Relaxed structures from a DFT study of Ta in place of Ti at the 180° domain wall on (100) in tetragonal PbTiO3

They can include metastable forms and reference structures, such as a clean host or a free molecule. Learned potentials proposed many of the starting structures, and made any amorphous part.

The defect with the wall at one place (O108Pb36TaTi35, charge +1), relaxed in r2SCAN+rVV10:
180
Lattice="8.2658 0 0 0 7.8106 0 0.0004 0.0001 35.1343" pbc="T T T"
Pb 4.091 0.191 0.019
Pb 8.224 0.191 0.02
O 2.056 1.874 0
O 6.189 1.875 0
Pb 4.092 4.096 0.019
Pb 8.223 4.096 0.021
O 2.057 5.78 0
O 6.189 5.78 0
O 0.084 1.927 1.916
O 4.217 1.927 1.917
Ti 1.895 2.011 1.947
Ti 6.027 2.01 1.947
O 0.084 5.833 1.916
O 4.217 5.833 1.917
Ti 1.895 5.916 1.946
Ti 6.027 5.915 1.947
O 2.158 3.886 1.958
O 6.292 3.886 1.958
O 2.159 7.791 1.958
O 6.291 7.791 1.958
Pb 3.776 0.032 3.906
Pb 7.909 0.031 3.906
O 2.191 1.931 3.902
O 6.324 1.931 3.901
Pb 3.776 3.936 3.906
Pb 7.909 3.938 3.906
O 2.191 5.836 3.901
O 6.324 5.837 3.901
O 0.096 1.941 5.847
O 4.23 1.941 5.847
Ti 1.867 1.953 5.848
Ti 6.002 1.953 5.847
O 0.097 5.846 5.846
O 4.229 5.846 5.846
Ti 1.869 5.859 5.846
Ti 6 5.859 5.849
O 2.191 3.895 5.852
O 6.324 3.896 5.852
O 2.191 7.801 5.852
O 6.324 7.801 5.852
O 2.19 1.941 7.803
O 6.322 1.942 7.801
Pb 3.775 3.898 7.795
Pb 7.907 3.903 7.795
O 2.19 5.847 7.802
O 6.323 5.847 7.802
Pb 3.775 7.81 7.795
Pb 7.907 7.805 7.795
Ti 1.866 1.944 9.749
Ti 6.004 1.944 9.743
Ti 1.87 5.849 9.739
Ti 6 5.849 9.748
O 0.096 1.942 9.754
O 4.232 1.942 9.755
O 2.191 3.895 9.756
O 6.324 3.895 9.756
O 0.099 5.847 9.754
O 4.229 5.847 9.757
O 2.191 7.8 9.757
O 6.324 7.8 9.756
O 2.191 1.941 11.708
O 6.325 1.941 11.705
Pb 3.777 3.892 11.682
Pb 7.912 3.906 11.686
O 2.191 5.846 11.703
O 6.33 5.846 11.706
Pb 3.777 7.805 11.682
Pb 7.912 7.791 11.686
Ti 6.027 1.942 13.635
Ti 1.875 5.848 13.629
O 0.09 1.94 13.664
Ti 1.86 1.942 13.653
O 4.245 1.939 13.672
O 2.202 3.891 13.66
O 6.323 3.892 13.664
O 0.107 5.845 13.655
O 4.237 5.845 13.655
Ti 6.007 5.847 13.656
O 2.203 7.8 13.659
O 6.323 7.799 13.665
Pb 3.832 0.052 15.535
Pb 3.83 3.841 15.536
Pb 7.885 0.005 15.608
O 2.214 1.937 15.607
O 6.322 1.938 15.611
Pb 7.884 3.885 15.608
O 2.208 5.844 15.603
O 6.313 5.843 15.616
O 0.117 1.936 17.569
Ti 1.885 1.947 17.58
O 4.228 1.935 17.569
Ti 5.995 1.949 17.577
O 2.202 3.884 17.554
O 6.312 3.894 17.561
O 0.086 5.842 17.57
O 4.188 5.842 17.569
Ta 1.942 5.851 17.574
Ti 5.977 5.855 17.576
O 2.199 7.804 17.56
O 6.314 7.79 17.561
O 2.195 1.929 19.519
O 6.308 1.925 19.515
O 2.194 5.823 19.528
O 6.298 5.831 19.512
Pb 7.879 0.033 19.555
Pb 3.834 0.088 19.638
Pb 3.831 3.877 19.645
Pb 7.874 3.915 19.554
O 6.251 3.879 21.445
O 6.248 7.786 21.448
O 0.046 1.924 21.49
O 4.206 1.918 21.471
Ti 1.858 1.998 21.501
Ti 6.034 1.992 21.522
O 2.131 3.876 21.461
O 0.064 5.824 21.493
O 4.198 5.821 21.495
Ti 1.875 5.904 21.521
Ti 6.012 5.901 21.5
O 2.128 7.785 21.451
O 1.983 1.874 23.429
O 6.116 1.891 23.433
O 1.984 5.794 23.434
O 6.127 5.78 23.431
Pb 0.052 0.15 23.501
Pb 4.164 0.162 23.502
Pb 0.026 4.074 23.482
Pb 4.172 4.07 23.498
O 3.98 1.929 25.34
O 8.115 1.93 25.343
O 3.982 5.838 25.337
O 8.116 5.837 25.342
Ti 2.173 2.006 25.389
Ti 6.311 2.002 25.398
O 1.902 3.889 25.373
O 6.032 3.888 25.381
Ti 2.175 5.906 25.399
Ti 6.309 5.908 25.39
O 1.897 7.792 25.376
O 6.031 7.794 25.372
O 1.88 1.934 27.328
O 6.014 1.93 27.329
O 1.884 5.837 27.329
O 6.013 5.841 27.328
Pb 0.299 0.032 27.375
Pb 4.431 0.03 27.374
Pb 0.298 3.935 27.374
Pb 4.433 3.937 27.373
O 3.982 1.939 29.278
O 8.115 1.939 29.278
Ti 2.209 1.962 29.299
Ti 6.342 1.962 29.302
O 1.887 3.896 29.273
O 6.02 3.896 29.271
O 3.982 5.844 29.279
O 8.115 5.844 29.277
Ti 2.209 5.867 29.302
Ti 6.342 5.867 29.299
O 1.887 7.801 29.272
O 6.019 7.801 29.274
O 1.895 1.929 31.229
O 6.028 1.93 31.229
O 1.895 5.835 31.229
O 6.028 5.833 31.229
Pb 0.307 0.038 31.262
Pb 4.44 0.037 31.262
Pb 0.307 3.942 31.262
Pb 4.44 3.943 31.262
O 4.009 1.924 33.209
O 8.142 1.924 33.208
Ti 2.197 2.01 33.202
Ti 6.33 2.009 33.203
O 1.941 3.884 33.165
O 6.073 3.884 33.166
O 4.009 5.829 33.208
O 8.143 5.829 33.209
Ti 2.196 5.915 33.203
Ti 6.33 5.914 33.202
O 1.94 7.789 33.165
O 6.074 7.789 33.165
